Relaxed surfaces of RbAsSeS5 (Pmn21)

Miller indices refer to the conventional cell with roughly a = 7.5 Å, b = 8.3 Å, c = 7.3 Å. A slab's termination, or an adsorbate's site, needn't be the most stable one. Unless it was free, the lattice is the bulk crystal's, which may come from another functional.

A (112) slab (8 As, 8 Rb, 40 S and 8 Se atoms), relaxed in r2SCAN+rVV10 with the first 25 atoms held:
64
Lattice="11.128 0 0 -1.1063 13.2856 0 0 0 28.87" pbc="T T F"
S 2.953 0.276 11.952
S 2.984 6.478 12.244
Rb 8.375 3.964 12.398
S 9.187 12.594 12.482
S -0.07 1.217 12.648
Se 2.744 10.331 12.777
S 4.447 5.202 12.979
S -0.478 11.42 13.371
S 0.658 4.337 13.663
Se 5.879 1.741 14.069
Rb 0.247 7.927 14.175
S 6.356 9.987 14.21
S 2.267 3.195 14.31
As 7.563 0.276 14.617
As 7.177 6.792 14.701
S 3.682 4.612 14.801
S 7.964 8.947 15.011
S 9.101 1.864 15.303
S 4.176 7.98 15.541
Rb 2.258 12.636 15.457
S 4.941 9.888 15.707
Se 8.861 5.717 15.837
S 10.564 0.588 16.038
S 5.639 6.806 16.431
S 5.669 13.008 16.723
S 6.37 5.698 8.051
Se 4.396 10.887 8.205
As 6.231 9.537 8.39
As 7.284 2.52 8.643
S 7.981 4.724 8.892
S 7.821 11.122 9.052
S 4.146 3.696 9.406
S 4.888 5.626 9.488
Rb 2.344 8.444 9.536
S 9.276 9.843 9.758
Se 8.823 1.589 10.063
S 5.657 2.59 10.295
S 5.626 8.876 10.538
Se -0.254 6.47 11.149
Rb 5.301 12.478 11.086
S 1.348 1.322 11.159
S 7.245 7.749 11.201
As 1.397 4.926 11.525
S 8.633 9.22 11.615
As 1.07 11.417 11.637
Rb 6.328 3.327 17.004
Se 0.155 10.092 17.077
S 7.264 11.884 17.439
As 1.581 2.931 17.601
S 0.563 5.963 17.776
S 9.786 0.035 17.875
Se 3.411 1.651 18.141
S 2.376 5.06 18.147
Rb 8.423 8.251 18.175
As 1.802 8.956 18.225
S 3.125 10.851 18.54
S 9.882 3.683 19.251
S 10.556 5.623 19.478
S 0.45 2.56 19.624
Rb 0.425 12.501 19.683
S 4.467 10.162 19.955
S 0.661 9.049 20.254
S 2.158 8.467 21.571
S 3.377 10.116 21.702

A (112) slab (12 As, 12 Rb, 60 S and 12 Se atoms), relaxed in r2SCAN+rVV10 with the first 25 atoms held:
96
Lattice="11.128 0 0 -1.1063 13.2856 0 0 0 34.9887" pbc="T T F"
S 7.964 8.947 15.011
S 9.101 1.864 15.303
S 4.176 7.98 15.541
Rb 2.258 12.636 15.457
S 4.941 9.888 15.707
Se 8.861 5.717 15.837
S 10.564 0.588 16.038
S 5.639 6.806 16.431
S 5.669 13.008 16.723
Se -0.238 10.412 17.128
Rb 6.365 3.312 17.235
S 1.345 5.373 17.27
S 7.277 11.866 17.369
As 1.446 8.947 17.676
As 2.166 2.178 17.76
S 8.693 13.283 17.861
S 2.953 4.333 18.071
S 2.984 10.535 18.362
Rb 8.375 8.021 18.517
S 10.293 3.366 18.601
S -0.07 5.274 18.767
Se 3.85 1.103 18.896
S 4.447 9.259 19.098
S 0.628 2.191 19.49
S 0.658 8.394 19.782
S 6.261 5.558 7.988
Se 4.217 10.867 8.334
As 6.055 9.506 8.404
As 7.222 2.382 8.717
S 7.891 4.613 8.828
S 7.663 11.091 9.011
S 4.062 3.597 9.432
S 4.807 5.526 9.454
Rb 2.26 8.295 9.544
S 9.166 9.833 9.655
Se 8.764 1.585 10.219
S 5.579 2.519 10.35
S 5.544 8.808 10.564
S 7.208 7.698 11.136
S 1.447 1.146 11.164
Se -0.338 6.397 11.208
Rb 5.308 12.379 11.201
S 8.593 9.178 11.522
As 1.244 4.772 11.583
As 1.141 11.226 11.664
S 3.038 0.078 11.957
Rb 8.076 4.177 12.245
S 2.838 6.333 12.232
S 9.226 12.463 12.478
S 0.021 1.063 12.643
S 4.384 5.148 12.936
Se 2.741 10.205 12.97
S -0.434 11.27 13.348
S 0.586 4.228 13.76
Se 5.83 1.78 14.21
Rb 0.255 7.879 14.184
S 6.358 9.984 14.211
S 2.248 3.13 14.335
As 7.539 0.312 14.598
As 7.183 6.798 14.696
S 3.666 4.565 14.779
Se 6.284 5.515 20.115
Rb 0.3 12.01 20.163
S 2.26 7.262 20.469
S 6.578 1.114 20.552
As 6.583 11.413 20.621
S 8.453 0.307 20.947
S 3.683 8.688 20.924
As 7.819 4.132 21.113
Rb 3.315 3.639 21.353
Se 8.401 10.223 21.422
S 9.366 5.721 21.853
S 5.537 0.915 22.329
S 3.719 12.264 22.292
S 5.439 11.149 22.662
Rb 6.373 7.565 22.931
S 10.42 4.363 22.997
Se 1.41 1.047 23.074
S 6.58 4.009 23.096
As 1.317 7.103 23.598
S 0.034 10.08 23.578
S 1.931 9.34 23.879
Rb 8.322 12.701 23.95
Se 3.297 6.043 24.085
S 7.813 2.888 24.334
As 1.414 13.073 24.653
S 9.35 4.202 24.761
S 4.056 1.424 25.331
S 9.682 7.82 25.401
S 10.178 9.825 25.387
Rb 1.526 3.576 25.741
S 0.364 6.879 25.737
S 0.861 0.24 26.243
S 4.663 0.609 27.131
S 0.592 12.828 28.015
S 3.117 0.964 28.441

A (010) slab (4 As, 4 Rb, 20 S and 4 Se atoms), relaxed in r2SCAN+rVV10:
32
Lattice="7.3415 0 0 0 7.4673 0 0 0 34.0828" pbc="T T F"
S 1.945 2.096 8.733
S 1.945 5.371 8.733
S 3.189 3.734 8.793
S 1.176 2.002 10.657
As 6.995 3.734 10.714
S 1.176 5.465 10.657
Se 3.776 0 12.6
Rb 3.365 3.734 12.709
Se 6.913 3.734 13.02
Rb 7.222 0 13.363
As 3.381 0 14.85
S 4.8 1.747 15.428
S 4.8 5.72 15.428
S 2.149 3.734 16.124
S 0.965 2.11 16.591
S 0.965 5.357 16.591
S 4.635 1.623 17.492
S 4.635 5.844 17.492
S 5.819 0 17.959
S 1.129 1.987 18.655
S 1.129 5.481 18.655
As 7.052 3.734 19.232
Rb 3.552 3.734 20.72
Se 3.242 0 21.063
Rb 7.035 0 21.374
Se 0.105 3.734 21.483
As 3.325 0 23.369
S 4.847 1.731 23.425
S 4.847 5.736 23.425
S 6.86 0 25.29
S 5.615 1.638 25.349
S 5.615 5.83 25.349

A (010) slab (6 As, 6 Rb, 30 S and 6 Se atoms), relaxed in r2SCAN+rVV10:
48
Lattice="7.3415 0 0 0 7.4673 0 0 0 42.3333" pbc="T T F"
S 2.05 2.095 8.771
S 2.05 5.373 8.771
S 3.293 3.734 8.852
S 1.249 2.004 10.681
As 7.067 3.734 10.721
S 1.249 5.464 10.681
Se 3.871 0 12.569
Rb 3.426 3.734 12.73
Se 6.974 3.734 13.027
Rb 7.282 0 13.366
As 3.439 0 14.812
S 4.851 1.747 15.41
S 4.851 5.72 15.41
S 2.221 3.734 16.163
S 1.034 2.106 16.611
S 1.034 5.362 16.611
S 4.687 1.619 17.474
S 4.687 5.848 17.474
S 5.877 0 17.934
S 1.136 2 18.68
S 1.136 5.468 18.68
As 7.018 3.734 19.165
Rb 3.514 3.734 20.848
Se 3.644 0 20.889
Se 7.315 3.734 21.444
Rb 7.185 0 21.485
As 3.347 0 23.168
S 4.807 1.734 23.653
S 4.807 5.733 23.653
S 2.206 3.734 24.399
S 1.016 2.114 24.859
S 1.016 5.353 24.859
S 4.705 1.628 25.722
S 4.705 5.839 25.722
S 5.892 0 26.17
S 1.18 1.987 26.924
S 1.18 5.481 26.924
As 7.11 3.734 27.522
Rb 3.611 3.734 28.968
Se 3.304 0 29.307
Rb 7.097 0 29.603
Se 0.2 3.734 29.765
As 3.396 0 31.613
S 4.92 1.73 31.652
S 4.92 5.737 31.652
S 6.964 0 33.482
S 5.721 1.639 33.563
S 5.721 5.828 33.563

A (210) slab (8 As, 8 Rb, 40 S and 8 Se atoms), relaxed in r2SCAN+rVV10 with the first 24 atoms held:
64
Lattice="7.3415 0 0 0 18.1121 0 0 0 30.6379" pbc="T T F"
S 4.838 8.88 12.304
As 3.481 11.898 12.721
S 1.26 16.737 12.728
S 2.36 1.626 13.271
S 6.031 9.15 13.965
S 4.931 12.151 14.508
As 7.152 16.99 14.515
S 4.931 3.205 14.753
S 1.168 1.896 14.932
Se 3.834 6.45 15.186
Rb 3.67 15.517 15.181
S 4.838 10.219 15.264
S 1.168 11.152 15.374
Rb 0 5.853 15.457
Se 0.163 14.921 15.451
S 4.838 1.363 15.706
S 1.26 0.053 15.885
As 3.481 4.381 16.123
S 1.26 9.22 16.129
S 2.36 12.221 16.673
S 6.031 1.633 17.366
S 4.931 4.634 17.91
As 7.152 9.473 17.917
S 1.168 12.491 18.334
S 5.124 0.123 7.768
S 1.44 7.742 8.244
S 5.412 16.286 8.395
Se 3.424 3.002 8.876
Rb 7.154 2.583 9.145
S 1.315 5.911 9.211
As 3.468 0.752 9.287
S 2.576 8.909 9.496
S 6.482 16.426 10.148
As 7.084 6.484 10.826
S 1.296 9.421 11.028
S 4.83 0.93 11.142
S 4.919 10.704 11.324
S 5.087 17.027 11.558
Rb 3.482 4.908 11.886
Se 3.76 14.002 11.882
S 1.164 0.555 11.974
Se 7.18 4.552 12.081
S 1.165 7.7 12.173
Rb 7.305 13.335 12.199
Rb 3.634 8.036 18.439
S 4.835 13.671 18.465
Se 3.51 16.819 18.557
S 4.834 2.704 18.664
Se 0.089 7.369 18.756
Rb 7.152 16.463 18.752
S 1.416 4.344 19.08
S 1.248 10.667 19.314
S 1.159 2.329 19.495
S 4.967 11.949 19.61
As 3.413 14.887 19.812
S 2.812 4.945 20.49
S 6.247 12.462 21.142
As 7.139 2.506 21.351
S 4.985 15.46 21.427
Rb 3.483 0.676 21.493
Se 7.095 0.257 21.762
S 1.742 5.085 22.243
S 5.11 13.629 22.394
S 1.454 3.136 22.87

A (210) slab (12 As, 12 Rb, 60 S and 12 Se atoms), relaxed in r2SCAN+rVV10 with the first 26 atoms held:
96
Lattice="7.3415 0 0 0 18.1121 0 0 0 37.4411" pbc="T T F"
S 4.838 1.363 15.706
S 1.26 0.053 15.885
As 3.481 4.381 16.123
S 1.26 9.22 16.129
S 2.36 12.221 16.673
S 6.031 1.633 17.366
S 4.931 4.634 17.91
As 7.152 9.473 17.917
S 4.931 13.801 18.155
S 1.168 12.491 18.334
Rb 3.67 8.001 18.583
Se 3.834 17.046 18.588
S 4.838 2.702 18.665
S 1.168 3.635 18.776
Se 0.163 7.404 18.853
Rb 0 16.449 18.858
S 4.838 11.958 19.107
S 1.26 10.649 19.286
S 1.26 1.703 19.531
As 3.481 14.976 19.524
S 2.36 4.704 20.075
S 6.031 12.228 20.768
As 7.152 1.956 21.318
S 4.931 15.229 21.312
S 4.931 6.284 21.556
S 1.168 4.974 21.735
S 5.281 17.974 7.931
S 1.846 7.236 7.978
S 5.65 15.991 8.377
S 2.949 8.526 9.133
Se 3.507 2.588 9.205
S 1.57 5.561 9.171
Rb 7.207 2.339 9.385
As 3.621 0.322 9.509
S 6.724 16.031 10.135
S 1.595 9.266 10.499
As 7.302 6.406 10.635
S 5.028 10.528 11.24
S 5.003 0.4 11.369
S 5.305 16.476 11.58
Rb 3.584 4.885 11.936
S 1.389 7.733 11.872
S 1.366 0.441 11.969
Se 7.243 4.623 12.099
S 5.147 8.65 12.088
Se 3.454 13.576 12.097
Rb 7.164 13.157 12.397
As 3.405 11.367 12.697
S 1.478 16.649 12.763
S 2.451 1.598 13.286
S 6.291 8.907 13.787
As 7.224 16.995 14.43
S 4.787 11.674 14.521
S 4.958 3.205 14.753
S 1.179 1.876 14.883
Se 3.74 6.471 15.221
S 4.954 9.705 15.154
Rb 3.635 15.366 15.247
S 1.154 11.154 15.381
Rb 7.305 5.87 15.476
Se 0.011 14.963 15.497
Se 3.682 9.487 21.944
Rb 3.635 0.467 21.965
S 4.825 13.295 22.06
Rb 7.306 9.084 22.194
Se 0.069 17.979 22.22
S 1.284 14.745 22.287
S 4.85 4.462 22.558
S 1.287 3.133 22.688
S 1.117 12.775 22.92
As 3.553 7.454 23.011
S 2.62 15.543 23.654
S 6.122 4.74 24.156
S 5.149 7.8 24.678
As 7.076 13.083 24.744
Rb 3.493 11.292 25.045
Se 3.572 1.714 25.342
Se 7.125 10.873 25.344
S 1.476 15.8 25.353
Rb 7.255 1.452 25.505
S 5.037 5.896 25.473
S 5.06 16.716 25.569
S 1.634 7.974 25.861
S 1.332 5.938 26.073
S 1.357 13.921 26.201
As 3.631 18.044 26.806
S 5.266 15.183 26.942
S 3.053 8.418 27.306
As 7.292 6.016 27.932
Rb 3.536 3.999 28.056
Se 7.178 3.75 28.236
S 5.24 0.776 28.27
S 6.62 15.923 28.308
S 1.979 8.458 29.064
S 1.61 6.475 29.511
S 5.517 17.213 29.463

A (123) slab (12 As, 12 Rb, 60 S and 12 Se atoms), relaxed in r2SCAN+rVV10 with the first 47 atoms held:
96
Lattice="13.3315 0 0 -3.2593 16.748 0 0 0 30.4441" pbc="T T F"
S 10.349 6.125 12.353
S 5.214 9.292 12.365
S 4.268 1.165 12.718
S 1.556 14.006 12.748
As 0.57 5.809 12.825
As 7.097 5.671 12.936
Rb -0.003 10.152 12.873
Rb 7.879 1.369 13.201
S 8.529 8.668 13.234
S 9.179 4.781 13.417
S 10.368 7.793 13.565
S -0.264 16.549 13.629
S 2.026 4.298 13.803
Se -2.012 13.085 14.027
Se 5.885 4.316 14.343
S 7.238 7.493 14.357
S 6.166 11.97 14.379
S 1.031 15.136 14.391
S 0.085 7.01 14.743
S 0.633 3.103 14.773
As 9.719 11.654 14.851
Rb 9.145 15.997 14.899
As 2.914 11.516 14.961
Rb 3.696 7.214 15.226
S 4.347 14.513 15.26
S 4.996 10.626 15.443
S 6.185 13.638 15.591
S 12.145 5.646 15.655
S 11.175 10.143 15.829
Se 10.396 2.181 16.053
S 5.243 1.067 16.404
S 0.108 4.233 16.417
Se 1.703 10.161 16.369
S 3.055 13.338 16.383
S 9.782 8.948 16.799
S 9.234 12.855 16.769
As 8.796 0.751 16.876
Rb 8.222 5.094 16.924
As 1.991 0.613 16.987
S 3.423 3.61 17.286
Rb -0.486 13.059 17.252
S 0.813 16.471 17.468
S 5.261 2.735 17.617
S 7.962 11.491 17.68
S 6.992 15.988 17.855
Se 6.213 8.026 18.079
Se -2.48 16.006 18.395
Se 7.207 12.629 8.201
S 1.924 11.168 8.288
As 5.724 10.966 8.717
As -1.338 10.648 8.943
Rb 4.908 15.045 9.116
S 0.103 13.759 9.159
S 0.797 9.824 9.372
S 1.959 12.885 9.434
S 7.171 9.414 9.712
Se 6.445 1.467 10.087
S 1.147 0.218 10.249
S -1.144 12.537 10.274
Se 10.925 9.471 10.59
S 5.767 8.248 10.669
S 5.113 12.03 10.69
As 4.8 0.013 10.774
As 7.949 16.546 10.842
S 12.655 2.822 11.071
Rb 4.164 4.25 11.132
Rb 8.729 12.194 11.24
S 10.023 15.67 11.328
S 1.162 1.938 11.397
S 3.859 10.675 11.643
S 2.948 15.226 11.817
Se 2.251 7.204 12.104
S 11.363 1.658 12.196
Se 6.781 15.271 12.357
S 2.15 2.435 18.421
S 9.288 10.104 18.435
As 11.965 7.003 18.743
Rb 4.297 10.954 18.654
S 8.399 1.989 18.805
S 1.706 7.826 18.759
S 5.631 14.84 18.926
Rb 12.023 2.183 19.048
As 4.795 6.626 19.244
S 0.698 6.163 19.438
Se 10.54 5.403 19.568
S 7.141 0.7 19.837
S -0.409 10.022 19.911
S 6.404 5.105 19.966
S 1.481 9.254 20.243
S -1.649 8.49 20.535
S 5.16 16.006 20.555
Rb 8.309 7.729 20.849
S 4.786 7.987 21.126
S 5.258 4.069 21.348
S 3.784 6.773 22.484
S 5.174 5.336 22.963

A (011) slab (6 As, 6 Rb, 30 S and 6 Se atoms), relaxed in r2SCAN+rVV10 with the first 19 atoms held:
48
Lattice="7.4673 0 0 0 11.0439 0 0 0 32.1559" pbc="T T F"
S 0 5.865 13.237
Rb 3.734 9.638 13.435
Se 0 9.539 13.565
S 2.109 3.289 14.262
S 5.358 3.289 14.262
As 0 0.426 14.811
S 3.734 2.168 14.861
As 3.734 6.116 14.961
S 2.001 4.775 15.708
S 5.466 4.775 15.708
S 1.733 10.885 16.231
S 5.735 10.885 16.231
Rb 0 7.697 16.621
Se 3.734 7.579 16.735
S 1.624 1.449 17.539
S 5.843 1.449 17.539
S 0 0.984 18.721
Rb 3.734 4.758 18.919
Se 0 4.658 19.05
Se 0 3.076 8.258
Rb 3.734 3.465 8.371
S 2.093 8.157 8.673
S 5.375 8.157 8.673
S 3.734 7.036 9.244
As 0 5.131 9.297
As 3.734 10.983 9.382
S 2.004 9.649 10.103
S 5.463 9.649 10.103
S 1.72 4.663 10.788
S 5.747 4.663 10.788
Se 3.734 1.342 11.204
Rb 0 1.542 11.413
S 1.615 6.316 12.033
S 5.853 6.316 12.033
S 2.104 9.074 19.759
S 5.364 9.074 19.759
As 3.734 0.814 20.232
S 3.734 7.987 20.422
As 0 6.391 20.581
S 1.978 10.622 21.123
S 5.489 10.622 21.123
Se 3.734 2.566 21.688
Rb 0 2.59 21.879
S 1.75 5.648 21.919
S 5.717 5.648 21.919
S 1.634 7.142 23.359
S 5.834 7.142 23.359
S 0 6.612 24.484

A (011) slab (8 As, 8 Rb, 40 S and 8 Se atoms), relaxed in r2SCAN+rVV10 with the first 18 atoms held:
64
Lattice="7.4673 0 0 0 11.0439 0 0 0 37.6405" pbc="T T F"
S 1.733 10.885 16.231
S 5.735 10.885 16.231
Rb 0 7.697 16.621
Se 3.734 7.579 16.735
S 1.624 1.449 17.539
S 5.843 1.449 17.539
S 0 0.984 18.721
Rb 3.734 4.758 18.919
Se 0 4.658 19.05
S 2.109 9.453 19.746
S 5.358 9.453 19.746
As 0 6.59 20.296
S 3.734 8.332 20.346
As 3.734 1.236 20.446
S 2.001 10.938 21.192
S 5.466 10.938 21.192
S 1.733 6.004 21.715
S 5.735 6.004 21.715
Se 0 3.037 8.239
Rb 3.734 3.431 8.348
S 2.092 8.167 8.627
S 5.375 8.167 8.627
As 0 5.109 9.244
S 3.734 7.037 9.178
As 3.734 10.978 9.378
S 2.005 9.636 10.082
S 5.463 9.636 10.082
S 1.72 4.664 10.741
S 5.747 4.664 10.741
Se 3.734 1.319 11.213
Rb 0 1.531 11.405
S 1.618 6.343 11.954
S 5.849 6.343 11.954
S 0 5.921 13.159
Se 0 9.553 13.548
Rb 3.734 9.638 13.509
S 2.111 3.312 14.214
S 5.356 3.312 14.214
As 0 0.429 14.832
S 3.734 2.185 14.81
As 3.734 6.147 14.942
S 1.997 4.792 15.663
S 5.47 4.792 15.663
Se 3.734 2.739 22.158
Rb 0 2.911 22.339
S 1.613 7.59 23.05
S 5.855 7.59 23.05
S 0 7.037 24.211
Rb 3.734 10.806 24.314
Se 0 0.239 24.676
S 2.1 3.768 25.293
S 5.367 3.768 25.293
As 3.734 6.575 25.489
S 3.734 2.738 26.043
S 1.98 5.437 26.504
S 5.487 5.437 26.504
As 0 1.555 26.588
Se 3.734 8.433 26.813
Rb 0 8.576 27.269
S 1.759 0.43 27.615
S 5.708 0.43 27.615
S 1.638 1.292 29.499
S 5.829 1.292 29.499
S 0 0.39 30.351

A (211) slab (8 As, 8 Rb, 40 S and 8 Se atoms), relaxed in r2SCAN+rVV10 with the first 23 atoms held:
64
Lattice="11.0439 0 0 1.2835 13.2696 0 0 0 29.6885" pbc="T T F"
S 7.048 5.695 12.716
As 11.47 12.289 12.688
As 10.997 5.778 12.773
S 11.21 2.188 12.88
Rb 6.413 0.515 13.706
S 8.169 4.286 13.722
Se 1.415 7.244 13.771
S 3.289 10.648 14.123
S 9.655 5.42 14.625
S 4.775 11.904 14.847
S 10.745 2.251 14.889
S 10.885 12.487 14.919
Rb 9.638 9.05 15
Se 3.375 2.523 15.073
S 4.721 5.701 15.141
S 0.166 0.359 15.566
As 5.306 3.553 15.775
S 2.168 10.229 15.803
As 6.116 10.312 15.859
S 6.33 6.721 15.967
Rb 1.533 5.048 16.793
S 3.289 8.819 16.808
Se 7.579 11.778 16.857
S 2.255 1.9 7.869
S 3.803 2.972 8.719
S 4.382 9.826 8.947
Se 2.817 6.738 9.288
S 0.975 1.462 9.419
As 4.898 7.627 9.532
S 6.04 10.82 9.661
As 4.993 1.291 9.774
S 3.186 13.194 10.427
Rb 1.542 9.407 10.858
S 8.164 6.115 11.042
Se 6.238 2.705 11.084
S 3.433 0.88 11.463
S 5.771 10.951 11.698
Rb 3.374 4.424 11.814
S 9.656 7.36 11.766
S 4.666 7.911 11.852
S 9.613 1.175 12.042
Se 9.547 11.179 12.141
S 6.302 9.078 12.403
S 7.475 1.396 17.578
Rb 3.248 0.314 17.741
S 4.761 9.971 17.734
S 9.144 2.593 17.811
S 4.655 3.782 18.026
S 5.86 6.815 17.982
Se 9.972 7.125 18.098
S 6.236 4.926 18.734
S 11.337 10.266 18.787
As 10.506 1.063 18.867
As 11.679 8.048 19.333
S 6.565 1.418 19.436
Se 1.109 2.565 19.429
Rb 7.978 9.658 19.456
S 1.524 11.103 20.22
Rb 9.42 4.527 20.44
S 7.686 0.09 20.555
S 9.444 1.101 20.973
S 10.431 8.02 21.306
S 11.464 11.047 21.959
S 11.629 9.106 22.617

A (211) slab (12 As, 12 Rb, 60 S and 12 Se atoms), relaxed in r2SCAN+rVV10 with the first 23 atoms held:
96
Lattice="11.0439 0 0 1.2835 13.2696 0 0 0 35.8613" pbc="T T F"
As 5.306 3.553 15.775
S 2.168 10.229 15.803
As 6.116 10.312 15.859
S 6.33 6.721 15.967
Rb 1.533 5.048 16.793
S 3.289 8.819 16.808
Se 7.579 11.778 16.857
S 8.169 1.912 17.209
S 4.775 9.954 17.711
S 9.655 3.168 17.933
S 4.721 3.751 18.006
S 5.865 6.785 17.975
Rb 3.475 0.314 18.086
Se 9.539 7.056 18.16
S 10.885 10.235 18.228
S 6.33 4.893 18.652
S 7.048 1.493 18.889
As 10.997 1.576 18.945
As 11.47 8.087 18.861
S 1.449 11.255 19.053
S 8.169 0.083 19.895
Se 1.415 3.042 19.943
Rb 7.697 9.582 19.879
S 2.221 2.224 7.882
S 3.823 3.184 8.761
S 4.311 9.882 8.952
S 0.955 1.734 9.427
Se 2.755 6.797 9.41
As 4.848 7.687 9.554
S 5.977 10.903 9.606
As 4.965 1.411 9.712
S 1.852 0.112 10.327
S 8.198 6.196 11.026
Rb 1.619 9.503 11.015
Se 6.291 2.709 11.06
S 3.414 0.968 11.4
S 9.69 7.468 11.705
S 5.761 11.042 11.652
Rb 3.462 4.481 11.918
S 4.697 7.996 11.87
S 9.615 1.306 12.099
Se 9.692 11.216 12.152
S 6.342 9.182 12.349
S 7.083 5.802 12.705
As 11.052 5.866 12.668
As 11.545 12.442 12.706
S 11.244 2.248 12.953
Rb 6.348 0.355 13.524
S 8.16 4.341 13.696
Se 1.393 7.228 13.917
S 3.308 10.652 14.14
S 9.729 5.438 14.515
Rb 9.541 8.987 14.84
S 4.782 11.909 14.874
S 10.793 2.347 14.96
S 11.003 12.556 14.967
Se 3.361 2.499 15.193
S 4.716 5.709 15.156
S 0.242 0.462 15.667
S 2.547 5.954 20.666
S 9.626 1.228 20.838
Rb 9.525 4.807 20.889
S 4.208 7.175 20.876
S 10.824 8.331 21.113
S 12.067 11.354 21.062
Se 5.196 11.818 21.195
S 1.392 9.441 21.778
S 5.237 1.755 21.889
As 5.525 5.583 21.86
As 6.874 12.79 22.421
S 1.643 5.965 22.52
Se 7.223 7.034 22.466
Rb 1.652 0.896 22.636
S 6.54 2.498 23.306
S 2.769 4.617 23.622
Rb 4.439 9.295 23.563
S 9.807 11.13 23.606
S 8.195 9.88 23.914
S 4.512 5.686 23.99
Se 10.276 3.165 24.083
S 5.612 12.782 24.399
As 11.432 9.935 24.799
Se 1.999 11.565 24.936
S 5.454 2.508 25.077
Rb 7.789 5.481 25.446
Rb 9.002 0.342 25.72
S 5.527 0.546 25.738
S 11.081 6.145 25.746
S 7.534 10.228 25.85
As 0.421 3.857 25.928
S 10.607 10.398 26.938
S 8.908 9.221 27.021
S 9.656 3.341 27.325
S 11.537 6.729 27.674
S 9.919 6.183 28.82
S 10.16 4.168 29.161

A (121) slab (8 As, 8 Rb, 40 S and 8 Se atoms), relaxed in r2SCAN+rVV10 with the first 31 atoms held:
64
Lattice="10.4718 0 0 -0.178 13.3303 0 0 0 31.0681" pbc="T T F"
S 8.149 7.918 12.6
S 5.69 10.997 12.811
Rb 0.089 0.788 13.053
As 8.031 4.364 13.143
S 2.913 8.416 13.231
As 7.942 11.168 13.32
S 5.779 4.819 13.429
S 0.919 8.914 13.398
Rb 5.325 1.201 13.577
S 8.161 9.089 14.314
S 0.686 5.595 14.43
Se 2.459 11.979 14.755
S 8.25 2.911 14.933
S 5.921 6.093 15.062
S 1.008 3.761 15.317
Se 7.695 12.376 15.26
S 3.002 3.807 15.84
S 0.544 6.885 16.051
Rb 5.236 10.007 16.293
As 2.884 0.252 16.383
S 8.238 4.304 16.471
S 6.244 4.802 16.638
As 2.795 7.056 16.561
S 0.633 0.707 16.669
Rb 0 10.42 16.818
S 3.014 4.977 17.554
S 6.01 1.484 17.671
Se 7.784 7.867 17.995
S 2.925 12.129 18.173
S 0.775 1.981 18.302
Se 2.548 8.265 18.5
S 0.295 0.637 8.013
Se 2.38 6.363 8.492
S 0.416 12.085 8.792
S 2.441 11.972 9.12
S 0.513 1.888 9.653
As 2.62 8.248 9.762
As 2.79 1.846 9.979
Rb 5.068 4.879 10.142
S 0.367 8.763 10.149
Rb 0.144 5.266 10.828
S 2.74 13.056 10.865
S 5.82 9.743 11.17
Se 7.78 2.798 11.473
S 2.916 7.01 11.711
S 0.586 10.082 11.726
Se 2.686 2.985 11.985
S 6.164 7.89 12.022
S 6.144 12.978 18.562
S 8.125 13.046 19.14
S 5.87 2.792 19.265
Rb 10.39 5.828 19.305
S 3.111 0.183 19.721
As 8.091 9.41 19.695
As 8.138 2.911 19.77
S 5.838 9.846 19.85
S 1.129 0.72 19.893
Rb 5.469 6.311 19.998
S 8.313 0.857 20.855
Se 8.018 4.407 21.47
S 8.248 7.983 21.518
S 5.732 11.116 21.491
S 8.084 9.439 22.994
S 6.078 9.85 23.073
